Relaxed point defects in SnP2O6 (Pbca)

Each is one defect in a periodic cell, named by the atoms that it adds and removes. Nearby atoms may have rearranged, and its site needn't be the most stable one. Unless it was free, the lattice is the bulk crystal's, which may come from another functional.

Cr in place of one Sn atom (CrO96P32Sn15, charge -2, atomic moments summing to 3.4 μB), loosely relaxed in r2SCAN+rVV10:
144
Lattice="7.3286 -9.1096 0 -7.3286 -9.1096 0 0 0 -16.1622" pbc="T T T"
O 2.392 -7.848 -15.943
O -4.83 -7.505 -15.856
O -0.918 -12.334 -15.849
O -1.558 -15.163 -15.645
O -1.517 -6.297 -15.604
O -0.749 -2.936 -15.549
P 0.63 -12.189 -15.432
P 0.822 -2.832 -15.272
P -2.176 -11.61 -15.173
O 0.902 -10.743 -15.081
O -3.319 -12.555 -15.049
P 5.381 -11.153 -14.964
O -6.098 -10.53 -14.992
O 0.978 -13.265 -14.514
O 4.285 -12.01 -14.483
O -0.469 -8.285 -14.473
O 4.373 -7.692 -14.437
P 2.783 -7.535 -14.42
O -2.919 -7.899 -14.326
P -4.384 -7.252 -14.329
P -1.477 -7.199 -14.263
O 1.17 -3.879 -14.294
P -1.791 -15.738 -14.163
O 5.97 -10.121 -14.059
O 2.431 -6.126 -14.109
O -1.739 -10.85 -13.973
Cr -6.984 -9.069 -13.998
O -4.285 -5.819 -13.994
O -0.587 -16.479 -13.72
O 2.252 -8.634 -13.577
O -5.255 -8.171 -13.534
O -2.261 -14.635 -13.298
Sn 0.33 -9.881 -13.212
O -1.33 -6.319 -13.099
Sn 3.018 -4.307 -13.073
Sn 3.175 -13.109 -12.635
Sn -1.285 -4.345 -11.807
Sn -0.272 -13.213 -11.168
Sn -3.44 -9.393 -11.101
Sn 4.032 -9.44 -11.062
O 1.988 -5.725 -11.128
O 1.739 -14.727 -10.952
O -1.4 -8.378 -10.762
O 5.938 -8.27 -10.718
O -5.351 -10.364 -10.233
O 1.999 -10.374 -10.202
O -1.16 -5.87 -10.235
O -2.228 -12.468 -10.109
O 3.207 -7.728 -10.088
O -4.103 -7.553 -10.133
P 2.088 -6.725 -10.061
O -0.98 -14.934 -10.025
O -2.549 -3.495 -9.975
O 0.736 -7.548 -9.874
P -0.838 -7.284 -9.932
P -5.289 -6.669 -9.948
P -0.782 -16.395 -9.798
O 0.779 -16.723 -9.724
O 0.603 -12.347 -9.343
O -2.771 -10.172 -9.154
O 0.505 -3.113 -9.175
P 1.626 -11.283 -9.097
O 4.626 -10.213 -9.095
P 1.639 -2.198 -9.124
P -2.823 -11.67 -9.009
P 4.449 -11.691 -8.876
O -4.321 -12.126 -8.747
O 2.197 -5.996 -8.623
O 2.168 -15.051 -8.527
O 2.917 -11.966 -8.451
O -1.256 -7.575 -8.405
O 6.077 -7.632 -8.307
O 1.12 -10.372 -7.871
O -5.801 -10.359 -7.779
O -2.1 -12.073 -7.641
O -2.934 -5.926 -7.501
O 4.408 -5.94 -7.52
O -2.147 -3.013 -7.539
P 2.883 -6.385 -7.268
P -4.44 -6.343 -7.182
P -1.595 -15.818 -7.058
P -1.579 -6.706 -7.121
O 2.856 -7.878 -7.047
O -4.515 -7.831 -6.975
O -0.516 -5.662 -6.956
O -0.507 -14.795 -6.911
O -0.613 -1.335 -6.498
P 0.793 -10.762 -6.375
P 0.956 -1.641 -6.375
O -0.764 -10.441 -6.28
O 1.008 -12.232 -6.203
P -2.008 -11.445 -6.188
P 5.458 -11.366 -6.173
O 2.331 -5.557 -6.164
O 2.355 -14.605 -6.081
O 1.161 -3.1 -6.114
O -3.197 -10.567 -5.954
O -1.857 -7.626 -5.985
O 4.305 -10.449 -5.911
O 5.44 -7.58 -5.889
O 1.492 -9.832 -5.452
O -5.838 -9.792 -5.358
O -1.694 -12.537 -5.234
Sn 0.415 -4.836 -5.162
O -1.517 -3.28 -5.155
Sn 0.389 -13.94 -5.122
Sn -3.872 -8.711 -5.07
Sn 3.452 -8.664 -5.09
Sn -0.322 -8.849 -3.08
O 2.136 -12.421 -3.036
Sn 4.002 -5.013 -2.954
Sn -3.218 -4.813 -2.955
Sn 7.037 -8.837 -2.894
O 1.941 -3.523 -2.929
O -2.29 -9.992 -2.645
O 5.01 -9.877 -2.554
O 0.483 -10.63 -2.213
O 1.694 -7.815 -2.189
O -5.574 -7.75 -2.066
O 0.414 -1.598 -2.111
O -1.417 -14.921 -1.962
P 1.657 -11.521 -1.95
O -2.703 -12.399 -1.904
P 1.598 -2.499 -1.91
O -1.382 -5.585 -1.839
O 4.688 -12.282 -1.73
P -2.923 -10.932 -1.685
O -4.492 -10.632 -1.68
P 4.428 -10.819 -1.556
O 2.856 -10.569 -1.48
O -4.302 -5.66 -1.282
O -0.956 -8.01 -1.19
O 3.068 -5.891 -1.195
P 2.005 -6.938 -1.029
P -5.292 -6.748 -1.005
O -0.828 -17.15 -0.883
P -0.84 -15.642 -0.794
P -0.851 -6.55 -0.847
O 1.339 -12.415 -0.693
O 0.663 -15.155 -0.563
O 0.679 -6.186 -0.55
O 1.405 -3.254 -0.53
O -2.516 -10.558 -0.206
O 4.907 -10.371 -0.124

Cr in place of one Sn atom (CrO96P32Sn15, charge +1, atomic moments summing to 2.6 μB), loosely relaxed in r2SCAN+rVV10:
144
Lattice="7.3286 -9.1096 0 -7.3286 -9.1096 0 0 0 -16.1622" pbc="T T T"
O -2.214 -10.539 -16.16
O 2.227 -7.743 -16.158
O 5.076 -10.378 -16.091
O -1.499 -15.042 -15.996
O -1.583 -5.986 -15.958
O -0.693 -3.021 -15.254
O -0.699 -12.231 -15.107
P 0.873 -2.797 -15.085
O -6.187 -10.398 -14.993
P 0.826 -11.763 -14.945
O 0.874 -10.268 -14.856
O 4.366 -7.644 -14.902
P -2.001 -11.345 -14.795
P 5.455 -11.163 -14.772
O -3.052 -7.663 -14.783
P -4.583 -7.263 -14.764
P 2.789 -7.293 -14.752
P -1.755 -15.773 -14.618
O -3.16 -12.28 -14.642
O 2.66 -5.809 -14.615
O 2.583 -14.911 -14.535
P -1.761 -6.71 -14.549
O -0.533 -16.628 -14.325
O 4.312 -11.958 -14.273
O -0.591 -7.606 -14.332
Cr -6.973 -9.086 -13.965
O 1.353 -3.576 -13.934
O 1.432 -12.531 -13.829
O 6.072 -10.149 -13.831
O -5.285 -8.184 -13.786
O -1.711 -10.382 -13.704
O 2.247 -8.159 -13.681
O -2.061 -14.794 -13.557
O -2.099 -5.676 -13.539
Sn 0.273 -9.162 -13.083
Sn 3.305 -4.413 -13.094
Sn 3.284 -13.493 -12.993
Sn -0.334 -13.574 -11.111
Sn -3.354 -9.08 -11.11
Sn 4.051 -9.149 -11.111
Sn -0.33 -4.462 -11.106
O 1.662 -5.784 -10.691
O 1.689 -14.873 -10.644
O 2.022 -10.371 -10.581
O -5.369 -10.32 -10.585
O 6.014 -8.172 -10.528
O -1.376 -8.112 -10.531
O -2.293 -12.655 -10.443
O -2.299 -3.543 -10.417
O 3.177 -7.67 -9.824
O 0.503 -12.228 -9.656
O -4.133 -7.633 -9.73
O 0.492 -3.103 -9.652
O -0.965 -14.932 -9.569
P 2.009 -6.756 -9.624
P -5.31 -6.726 -9.563
P 1.671 -11.309 -9.486
O -2.712 -10.327 -9.476
O -0.949 -5.793 -9.541
P 1.652 -2.172 -9.494
P -0.793 -16.417 -9.436
O 4.622 -10.343 -9.408
P -0.811 -7.284 -9.435
P -2.849 -11.817 -9.349
P 4.484 -11.834 -9.302
O 0.737 -7.663 -9.275
O 0.755 -16.759 -9.242
O -4.394 -12.185 -9.171
O 2.941 -12.213 -9.118
O 2.252 -5.95 -8.267
O 2.222 -15.027 -8.202
O -5.894 -10.473 -8.134
O 1.426 -10.474 -8.146
O -1.421 -7.762 -8.053
O 5.92 -7.769 -8.05
O -2.229 -12.291 -7.972
O -2.222 -3.212 -7.931
O 4.408 -6.039 -7.063
O -2.933 -6.038 -7.04
O -0.733 -10.581 -6.939
P 2.867 -6.426 -6.885
O -0.724 -1.485 -6.931
P 0.813 -10.945 -6.76
O 2.739 -7.918 -6.776
P -4.476 -6.4 -6.828
P -1.647 -16.049 -6.701
O -4.628 -7.888 -6.71
P -1.658 -6.942 -6.698
P 0.824 -1.845 -6.748
O 0.967 -12.432 -6.635
P -2.005 -11.493 -6.603
P 5.34 -11.506 -6.573
O 0.983 -3.332 -6.631
O -0.483 -15.124 -6.528
O -0.491 -6.022 -6.532
O -3.176 -10.581 -6.421
O 4.167 -10.599 -6.386
O 2.303 -5.603 -5.787
O 2.317 -14.67 -5.727
O -5.963 -10.108 -5.654
O 1.365 -10.095 -5.675
O -1.995 -7.899 -5.617
O 5.341 -7.888 -5.614
O -1.666 -12.468 -5.537
O -1.634 -3.36 -5.502
Sn 0.34 -13.766 -5.059
Sn -3.999 -9.13 -5.051
Sn 3.316 -9.118 -5.071
Sn 0.36 -4.686 -5.064
Sn -3.336 -13.858 -3.073
Sn -0.34 -9.068 -3.046
Sn 7.008 -9.064 -3.034
Sn -3.29 -4.601 -3.015
O 2.052 -3.33 -2.726
O 2.047 -12.406 -2.583
O -2.245 -10.149 -2.473
O -5.657 -7.767 -2.474
O 5.068 -10.058 -2.412
O 1.618 -7.812 -2.428
O -1.426 -14.865 -2.34
O -1.404 -5.579 -2.253
O 0.539 -1.483 -1.751
O 0.505 -10.545 -1.712
P 1.714 -2.399 -1.628
O -2.663 -12.49 -1.53
P 1.684 -11.439 -1.521
O -4.204 -5.872 -1.509
O 3.068 -5.916 -1.487
O 4.639 -12.372 -1.4
P -2.799 -11.003 -1.397
P -5.345 -6.821 -1.38
P 4.484 -10.884 -1.329
O -1.016 -7.923 -1.31
P 1.939 -6.882 -1.32
O -0.852 -17.07 -1.188
P -0.828 -15.568 -1.184
O -4.353 -10.626 -1.225
O 2.946 -10.504 -1.176
P -0.893 -6.437 -1.157
O 0.682 -15.074 -0.992
O 0.639 -6.048 -0.896
O 1.469 -3.275 -0.288
O 1.473 -12.239 -0.149
O -5.103 -7.679 -0.034

Cr in place of one Sn atom (CrO96P32Sn15, charge +1, atomic moments summing to 2.7 μB), loosely relaxed in HSE06:
144
Lattice="7.3286 -9.1096 0 -7.3286 -9.1096 0 0 0 -16.1622" pbc="T T T"
O 5.081 -10.389 -16.051
O -5.106 -7.677 -16.115
O 2.253 -7.735 -16.11
O -1.465 -15.077 -15.922
O -1.6 -6.031 -15.907
O -0.683 -3.019 -15.228
O -0.697 -12.228 -15.121
P 0.871 -2.766 -15.059
P 0.822 -11.77 -14.953
O -6.231 -10.367 -14.967
P -2 -11.358 -14.812
O 0.876 -10.281 -14.847
O 4.368 -7.652 -14.845
O -3.145 -12.302 -14.653
P 5.464 -11.179 -14.743
O -3.07 -7.667 -14.703
P -4.597 -7.284 -14.681
P 2.799 -7.307 -14.698
P -1.742 -15.806 -14.556
P -1.778 -6.728 -14.493
O 2.66 -5.832 -14.534
O 2.549 -14.946 -14.425
O -0.54 -16.683 -14.277
O 4.329 -11.975 -14.252
O -0.617 -7.625 -14.266
Cr -6.98 -9.103 -13.878
O 1.368 -3.536 -13.914
O 1.421 -12.545 -13.844
O 6.072 -10.187 -13.777
O -1.722 -10.401 -13.72
O -5.292 -8.218 -13.717
O 2.246 -8.185 -13.65
O -2.041 -14.829 -13.499
O -2.104 -5.685 -13.498
Sn 0.26 -9.2 -13.058
Sn 3.315 -4.397 -13.064
Sn 3.269 -13.482 -12.943
Sn -0.349 -13.545 -11.149
Sn -3.346 -9.068 -11.142
Sn 4.028 -9.148 -11.146
Sn -0.341 -4.448 -11.145
O 1.68 -14.845 -10.678
O 1.656 -5.759 -10.714
O -5.385 -10.291 -10.617
O 2.015 -10.346 -10.582
O 6.018 -8.167 -10.595
O -1.376 -8.092 -10.563
O -2.297 -12.62 -10.468
O -2.307 -3.527 -10.446
O 3.158 -7.648 -9.885
O -4.153 -7.609 -9.803
O 0.515 -12.212 -9.698
P 2 -6.738 -9.659
O 0.496 -3.08 -9.716
O -0.987 -14.933 -9.649
P -5.323 -6.706 -9.609
O -0.952 -5.782 -9.585
P -0.801 -16.409 -9.505
P 1.672 -11.296 -9.5
O -2.724 -10.305 -9.506
O 4.62 -10.335 -9.451
P -0.812 -7.266 -9.47
P 1.644 -2.149 -9.535
P -2.86 -11.789 -9.379
O 0.743 -16.732 -9.302
P 4.481 -11.819 -9.334
O 0.729 -7.639 -9.318
O -4.4 -12.153 -9.225
O 2.943 -12.192 -9.153
O 2.252 -5.956 -8.299
O 2.223 -15.037 -8.242
O -5.907 -10.48 -8.165
O 1.42 -10.491 -8.153
O 5.908 -7.755 -8.127
O -1.422 -7.737 -8.095
O -2.25 -12.262 -8.006
O -2.227 -3.191 -7.968
O 4.402 -6.057 -7.103
O -2.943 -6.046 -7.066
O -0.733 -10.6 -6.944
P -4.481 -6.402 -6.866
P 2.866 -6.433 -6.921
O -0.723 -1.5 -6.946
P -1.655 -16.065 -6.765
P 0.809 -10.952 -6.768
O 2.73 -7.918 -6.808
P 0.822 -1.845 -6.778
O -4.635 -7.883 -6.739
P -1.669 -6.944 -6.733
O 0.988 -3.325 -6.653
O -0.497 -15.147 -6.576
O 0.965 -12.432 -6.638
P -2.006 -11.505 -6.622
P 5.344 -11.518 -6.599
O -0.511 -6.029 -6.542
O -3.162 -10.593 -6.405
O 4.178 -10.617 -6.385
O 2.311 -14.674 -5.77
O 2.312 -5.613 -5.821
O -5.963 -10.106 -5.695
O 1.363 -10.1 -5.693
O -2.002 -7.914 -5.669
O 5.343 -7.919 -5.695
O -1.674 -12.501 -5.583
O -1.635 -3.381 -5.542
Sn 0.331 -13.794 -5.106
Sn -4.002 -9.119 -5.086
Sn 3.325 -9.113 -5.113
Sn 0.365 -4.686 -5.103
Sn -3.34 -13.88 -3.037
Sn -0.324 -9.043 -3.035
Sn 7.027 -9.031 -3.003
Sn -3.274 -4.627 -2.966
O 2.053 -3.363 -2.682
O 2.086 -12.406 -2.572
O -2.239 -10.137 -2.473
O 5.082 -10.01 -2.36
O -5.612 -7.764 -2.396
O 1.617 -7.804 -2.367
O -1.411 -14.849 -2.26
O -1.381 -5.573 -2.185
O 0.563 -1.483 -1.777
O 0.542 -10.547 -1.743
P 1.723 -2.4 -1.616
O -2.655 -12.475 -1.548
P 1.708 -11.44 -1.52
O 4.686 -12.343 -1.407
P -2.794 -10.995 -1.408
O -4.189 -5.87 -1.415
O 3.039 -5.9 -1.44
P 4.503 -10.867 -1.305
O -1.022 -7.927 -1.289
P 1.934 -6.88 -1.26
P -5.324 -6.822 -1.3
O -0.831 -17.062 -1.154
O -4.342 -10.63 -1.237
P -0.805 -15.566 -1.125
O 2.964 -10.519 -1.15
P -0.893 -6.452 -1.101
O 0.7 -15.083 -0.934
O 0.628 -6.081 -0.81
O 1.469 -3.228 -0.257
O 1.465 -12.233 -0.156
O -2.216 -10.55 -0.004

Cr in place of one Sn atom (CrO96P32Sn15, atomic moments summing to 3.4 μB), loosely relaxed in HSE06:
144
Lattice="7.3286 -9.1096 0 -7.3286 -9.1096 0 0 0 -16.1622" pbc="T T T"
O -2.245 -10.508 -16.112
O 5.025 -10.405 -16.111
O -1.436 -15.019 -15.968
O -1.488 -5.958 -15.992
O -0.718 -2.986 -15.247
O -0.759 -12.197 -15.06
P 0.856 -2.874 -15.007
P 0.775 -11.784 -14.932
O -2.967 -7.629 -14.872
O 4.44 -7.584 -14.857
P 5.443 -11.141 -14.769
O -6.056 -10.582 -14.766
O 0.877 -10.297 -14.836
P 2.87 -7.3 -14.782
P -4.505 -7.24 -14.821
P -2.04 -11.292 -14.738
O -4.629 -5.761 -14.673
O 2.665 -5.836 -14.651
O -3.217 -12.181 -14.553
P -1.696 -6.699 -14.6
P -1.708 -15.67 -14.538
O -0.531 -7.594 -14.38
O 4.3 -11.953 -14.294
O -0.517 -16.423 -14.107
Cr -6.951 -9.035 -14.007
O 1.208 -3.855 -13.968
O 5.998 -10.107 -13.858
O 1.385 -12.578 -13.843
O -5.177 -8.113 -13.832
O -1.7 -10.325 -13.673
O 2.305 -8.19 -13.746
O -2.157 -14.616 -13.605
O -2.033 -5.687 -13.577
Sn 3.312 -13.51 -13.075
Sn 0.325 -9.117 -13.1
Sn 3.215 -4.426 -13.094
Sn -0.34 -13.607 -11.143
Sn -3.379 -9.064 -11.15
Sn 4.064 -9.125 -11.142
Sn -0.341 -4.474 -11.125
O 1.644 -5.79 -10.661
O 1.669 -14.855 -10.61
O 2.024 -10.359 -10.597
O -5.347 -10.291 -10.58
O -2.292 -12.665 -10.455
O 5.988 -8.163 -10.482
O -1.382 -8.098 -10.505
O -2.305 -3.541 -10.429
O 3.148 -7.673 -9.826
O 0.513 -12.219 -9.716
O -4.164 -7.624 -9.748
O 0.512 -3.08 -9.708
O -0.982 -14.93 -9.561
P 1.993 -6.762 -9.603
P 1.67 -11.305 -9.519
O -2.704 -10.332 -9.53
P -5.328 -6.719 -9.549
O -0.954 -5.788 -9.529
P 1.666 -2.16 -9.518
P -0.807 -16.405 -9.411
P -2.846 -11.812 -9.382
O 4.62 -10.344 -9.447
P -0.821 -7.272 -9.416
P 4.476 -11.827 -9.328
O 0.736 -16.739 -9.224
O -4.386 -12.171 -9.204
O 0.72 -7.65 -9.244
O 2.939 -12.198 -9.149
O 2.224 -15.044 -8.181
O 1.419 -10.494 -8.169
O 2.257 -5.968 -8.246
O -5.889 -10.491 -8.146
O -2.236 -12.266 -7.997
O -1.434 -7.737 -8.035
O 5.914 -7.748 -8.024
O -2.236 -3.189 -7.953
O -0.729 -10.585 -6.956
O -2.945 -6.044 -6.999
O 4.4 -6.048 -7.028
P 2.863 -6.429 -6.862
O -0.715 -1.499 -6.949
P 0.811 -10.949 -6.784
P -4.485 -6.398 -6.804
P 0.826 -1.851 -6.768
P -1.659 -16.052 -6.672
O -4.641 -7.877 -6.666
O 2.732 -7.912 -6.738
P -1.671 -6.946 -6.673
O 0.957 -12.429 -6.646
P -2.001 -11.487 -6.629
P 5.348 -11.508 -6.594
O 0.987 -3.33 -6.637
O -0.504 -15.133 -6.474
O -0.512 -6.034 -6.475
O -3.161 -10.577 -6.422
O 4.189 -10.601 -6.375
O 2.303 -5.604 -5.77
O 2.305 -14.662 -5.717
O -5.965 -10.113 -5.681
O 1.366 -10.104 -5.705
O -1.666 -12.463 -5.57
O -2.008 -7.912 -5.607
O 5.33 -7.899 -5.598
O -1.628 -3.365 -5.532
Sn 0.332 -13.738 -5.052
Sn 3.318 -9.135 -5.055
Sn 0.367 -4.661 -5.055
Sn -4.008 -9.15 -5.04
Sn -3.293 -13.8 -3.046
Sn -0.38 -9.103 -3.044
Sn 6.986 -9.092 -2.983
Sn -3.271 -4.591 -3.042
O 2.044 -3.329 -2.668
O 2.011 -12.45 -2.57
O -5.674 -7.811 -2.493
O -2.306 -10.135 -2.412
O 5.009 -10.091 -2.414
O 1.633 -7.903 -2.43
O -1.391 -14.826 -2.301
O -1.341 -5.554 -2.283
O 0.474 -10.588 -1.741
O 0.522 -1.503 -1.708
O 3.097 -5.984 -1.597
O -4.195 -5.918 -1.626
P 1.682 -2.429 -1.552
O -2.679 -12.465 -1.462
P 1.64 -11.481 -1.518
O 4.605 -12.395 -1.407
O -1.019 -7.897 -1.357
P -5.327 -6.858 -1.418
P 1.987 -6.947 -1.361
P -2.846 -10.986 -1.329
P 4.439 -10.913 -1.323
O -0.875 -17.05 -1.184
P -0.808 -15.552 -1.152
O 2.897 -10.563 -1.167
P -0.839 -6.423 -1.195
O -4.391 -10.649 -1.149
O 0.719 -15.114 -1.005
O 0.699 -6.106 -0.943
O 1.415 -3.319 -0.258
O 1.386 -12.259 -0.151
O -5.023 -7.679 -0.089
O 2.341 -7.762 -0.038

Cr in place of one Sn atom (CrO96P32Sn15, charge -2, atomic moments summing to 3.4 μB), relaxed in HSE06:
144
Lattice="7.3286 -9.1096 0 -7.3286 -9.1096 0 0 0 -16.1622" pbc="T T T"
O -0.928 -12.299 -15.851
O 2.406 -7.835 -15.946
O -4.822 -7.48 -15.861
O -1.55 -15.175 -15.647
O -1.495 -6.301 -15.613
O -0.741 -2.911 -15.564
P 0.613 -12.176 -15.43
P 0.826 -2.817 -15.298
P -2.183 -11.586 -15.181
O 0.898 -10.741 -15.071
O -3.31 -12.536 -15.035
P 5.39 -11.149 -14.966
O -6.091 -10.526 -15.008
O 0.943 -13.254 -14.515
O 4.32 -12.019 -14.462
O -0.48 -8.268 -14.448
O 4.365 -7.673 -14.433
P 2.781 -7.532 -14.424
O -2.918 -7.867 -14.339
P -4.383 -7.24 -14.338
P -1.479 -7.18 -14.269
O 1.177 -3.868 -14.331
P -1.795 -15.732 -14.165
O 5.977 -10.112 -14.076
O 2.419 -6.13 -14.107
O -1.753 -10.812 -13.996
Cr -6.977 -9.068 -14.006
O -4.301 -5.814 -13.992
O -0.604 -16.482 -13.718
O 2.249 -8.63 -13.591
O -5.242 -8.167 -13.552
O -2.259 -14.626 -13.308
Sn 0.321 -9.87 -13.215
O -1.341 -6.291 -13.119
Sn 3.005 -4.308 -13.076
Sn 3.186 -13.106 -12.628
Sn -1.275 -4.345 -11.798
Sn -0.264 -13.216 -11.159
Sn -3.433 -9.386 -11.085
O 1.993 -5.703 -11.104
Sn 4.024 -9.432 -11.046
O 1.73 -14.718 -10.93
O -1.381 -8.379 -10.745
O 5.935 -8.273 -10.711
O 1.995 -10.356 -10.182
O -5.338 -10.343 -10.22
O -1.157 -5.877 -10.244
O -2.229 -12.474 -10.097
O 3.195 -7.715 -10.097
O -4.125 -7.553 -10.145
O -0.99 -14.943 -10.048
P 2.089 -6.708 -10.048
O -2.554 -3.498 -9.955
O 0.74 -7.522 -9.86
P -0.829 -7.28 -9.922
P -5.299 -6.668 -9.94
P -0.788 -16.394 -9.8
O 0.768 -16.712 -9.726
O 0.625 -12.34 -9.353
O -2.755 -10.181 -9.162
O 0.529 -3.102 -9.208
P 1.63 -11.273 -9.088
O 4.629 -10.217 -9.099
P 1.653 -2.188 -9.127
P -2.819 -11.669 -9.006
P 4.444 -11.686 -8.867
O -4.314 -12.11 -8.753
O 2.212 -5.997 -8.61
O 2.174 -15.074 -8.515
O 2.918 -11.946 -8.446
O -1.248 -7.558 -8.399
O 6.074 -7.612 -8.312
O 1.11 -10.392 -7.857
O -5.812 -10.381 -7.775
O -2.109 -12.069 -7.636
O 4.405 -5.951 -7.498
O -2.937 -5.947 -7.482
O -2.158 -3.001 -7.53
P 2.885 -6.386 -7.256
P -4.437 -6.362 -7.174
P -1.602 -15.828 -7.053
P -1.585 -6.721 -7.107
O 2.847 -7.87 -7.028
O -4.512 -7.843 -6.961
O -0.522 -14.809 -6.887
O -0.535 -5.677 -6.919
O -0.61 -1.357 -6.484
P 0.792 -10.771 -6.364
P 0.954 -1.65 -6.371
O -0.76 -10.468 -6.269
O 1.018 -12.234 -6.181
P -2.003 -11.465 -6.181
P 5.461 -11.379 -6.162
O 2.336 -5.557 -6.156
O 2.358 -14.629 -6.075
O 1.161 -3.102 -6.097
O -1.856 -7.651 -5.985
O -3.182 -10.59 -5.923
O 4.324 -10.458 -5.874
O 5.439 -7.601 -5.897
O -5.843 -9.798 -5.362
O 1.486 -9.841 -5.446
O -1.689 -12.561 -5.237
Sn 0.418 -4.838 -5.155
O -1.517 -3.298 -5.156
Sn 0.395 -13.947 -5.125
Sn -3.87 -8.732 -5.081
Sn 3.452 -8.675 -5.097
Sn -0.311 -8.857 -3.078
O 2.133 -12.45 -3.016
Sn 4.008 -5.01 -2.96
Sn -3.211 -4.807 -2.958
Sn 7.024 -8.837 -2.895
O 1.945 -3.532 -2.941
O -2.286 -9.986 -2.648
O 4.991 -9.87 -2.54
O 0.496 -10.647 -2.238
O 1.703 -7.839 -2.183
O 0.432 -1.598 -2.164
O -5.575 -7.763 -2.063
O -1.416 -14.924 -1.957
O -2.7 -12.388 -1.929
P 1.655 -11.538 -1.947
P 1.604 -2.499 -1.939
O -1.372 -5.584 -1.834
O 4.695 -12.276 -1.742
P -2.925 -10.928 -1.701
O -4.489 -10.639 -1.715
P 4.419 -10.822 -1.553
O 2.851 -10.593 -1.481
O -4.318 -5.67 -1.315
O -0.953 -8.004 -1.208
O 3.055 -5.903 -1.225
P 2.007 -6.951 -1.038
P -5.297 -6.753 -1.014
O -0.834 -17.147 -0.895
P -0.84 -6.554 -0.854
P -0.839 -15.646 -0.795
O 1.319 -12.405 -0.685
O 0.66 -15.169 -0.577
O 0.685 -6.204 -0.567
O 1.4 -3.23 -0.556
O -2.542 -10.561 -0.221
O 4.885 -10.386 -0.119

Co in place of one Sn atom (CoO96P32Sn15, charge +1, atomic moments summing to 2.1 μB), loosely relaxed in r2SCAN+rVV10:
144
Lattice="7.3286 -9.1096 0 -7.3286 -9.1096 0 0 0 -16.1622" pbc="T T T"
O -2.239 -10.543 -16.128
O 2.294 -7.798 -16.088
O 5.117 -10.419 -16.044
O -5.12 -7.694 -16.026
O -1.558 -15.03 -15.879
O -1.544 -6.009 -15.847
O -0.745 -12.243 -15.052
O -0.636 -3.034 -15.145
P 0.923 -2.752 -15.016
P 0.795 -11.766 -14.902
O -6.104 -10.408 -14.897
P -2.025 -11.336 -14.774
O 0.811 -10.269 -14.828
P 5.484 -11.182 -14.696
O -3.035 -7.659 -14.675
O 4.36 -7.626 -14.714
P 2.782 -7.368 -14.663
O -3.217 -12.267 -14.642
P -4.576 -7.245 -14.602
P -1.778 -15.71 -14.466
O 2.646 -14.867 -14.475
O 2.563 -5.874 -14.542
P -1.743 -6.734 -14.439
O 4.333 -12.033 -14.304
O -0.578 -7.645 -14.233
O -0.565 -16.44 -14.044
Co -6.985 -9.021 -13.883
O 1.401 -3.621 -13.883
O 1.4 -12.516 -13.777
O -1.777 -10.398 -13.66
O 6.021 -10.17 -13.735
O 2.215 -8.221 -13.602
O -5.253 -8.094 -13.58
O -2.228 -14.652 -13.49
O -2.049 -5.701 -13.418
Sn 3.252 -4.421 -13.27
Sn 3.316 -13.46 -12.965
Sn 0.234 -9.217 -12.992
Sn -0.314 -13.595 -11.17
Sn 4.086 -9.19 -11.203
Sn -3.408 -9.069 -11.214
Sn -0.326 -4.371 -11.152
O 1.752 -5.722 -10.823
O 1.647 -14.848 -10.693
O -1.395 -8.032 -10.655
O -2.37 -12.676 -10.576
O 2.028 -10.4 -10.644
O -5.378 -10.277 -10.604
O 6.013 -8.201 -10.597
O -2.271 -3.519 -10.457
O 3.207 -7.652 -9.957
O -4.152 -7.603 -9.827
P 2.053 -6.726 -9.756
O -1.004 -14.949 -9.66
O 0.512 -12.251 -9.707
O 0.481 -3.057 -9.671
O -2.686 -10.33 -9.6
P -0.793 -7.233 -9.56
P -5.335 -6.714 -9.626
O -0.903 -5.737 -9.631
P -0.813 -16.431 -9.511
P -2.857 -11.813 -9.457
P 1.683 -11.33 -9.543
O 0.76 -7.621 -9.457
P 1.648 -2.131 -9.515
O 4.615 -10.332 -9.444
O 0.738 -16.751 -9.306
P 4.496 -11.824 -9.337
O -4.402 -12.153 -9.22
O 2.958 -12.23 -9.175
O 2.268 -5.95 -8.378
O 2.206 -15.03 -8.262
O 1.447 -10.492 -8.205
O -1.381 -7.722 -8.174
O -2.202 -12.29 -8.097
O -5.886 -10.449 -8.146
O 5.9 -7.775 -8.123
O -2.209 -3.197 -7.968
O -2.934 -6.043 -7.132
O 4.407 -6.032 -7.143
O -0.72 -10.591 -7.017
P 2.866 -6.427 -6.983
O 2.745 -7.921 -6.876
P -4.475 -6.407 -6.896
O -0.717 -1.472 -6.941
P -1.652 -16.044 -6.777
P 0.824 -10.949 -6.817
O -4.62 -7.896 -6.78
P -1.643 -6.93 -6.804
P 0.831 -1.834 -6.763
O 0.978 -12.435 -6.681
P -1.996 -11.507 -6.71
O 0.984 -3.322 -6.663
O -0.481 -15.126 -6.617
P 5.347 -11.501 -6.6
O -0.495 -5.991 -6.62
O -3.167 -10.592 -6.533
O 4.172 -10.595 -6.417
O 2.289 -5.61 -5.889
O 2.32 -14.681 -5.791
O -5.941 -10.109 -5.669
O 1.37 -10.09 -5.737
O -1.963 -7.914 -5.742
O 5.339 -7.876 -5.681
O -1.674 -12.492 -5.649
O -1.635 -3.364 -5.537
Sn 0.336 -13.782 -5.129
Sn -3.953 -9.137 -5.139
Sn 3.321 -9.089 -5.138
Sn 0.357 -4.697 -5.122
Sn -3.314 -13.902 -3.01
Sn -0.324 -9.053 -2.986
Sn 7.004 -9.051 -2.921
Sn -3.296 -4.683 -2.91
O 2.067 -3.418 -2.647
O 2.059 -12.461 -2.512
O -2.237 -10.142 -2.44
O 5.07 -10.091 -2.357
O -5.674 -7.813 -2.3
O 1.643 -7.849 -2.343
O -1.417 -14.862 -2.213
O -1.369 -5.604 -2.139
O 0.527 -10.565 -1.701
O 0.533 -1.555 -1.747
P 1.712 -2.455 -1.581
O -2.643 -12.49 -1.503
P 1.692 -11.469 -1.475
P -2.808 -11.005 -1.383
O -4.219 -5.908 -1.366
O 3.092 -5.947 -1.407
O 4.657 -12.413 -1.349
P 4.505 -10.925 -1.267
O -4.359 -10.647 -1.227
O -0.995 -7.954 -1.212
P -5.359 -6.859 -1.211
P 1.968 -6.918 -1.241
O -0.899 -17.078 -1.057
O 2.959 -10.557 -1.103
P -0.848 -15.577 -1.047
P -0.866 -6.469 -1.046
O 0.663 -15.105 -0.831
O 0.675 -6.103 -0.781
O 1.493 -3.296 -0.218
O 1.43 -12.254 -0.1
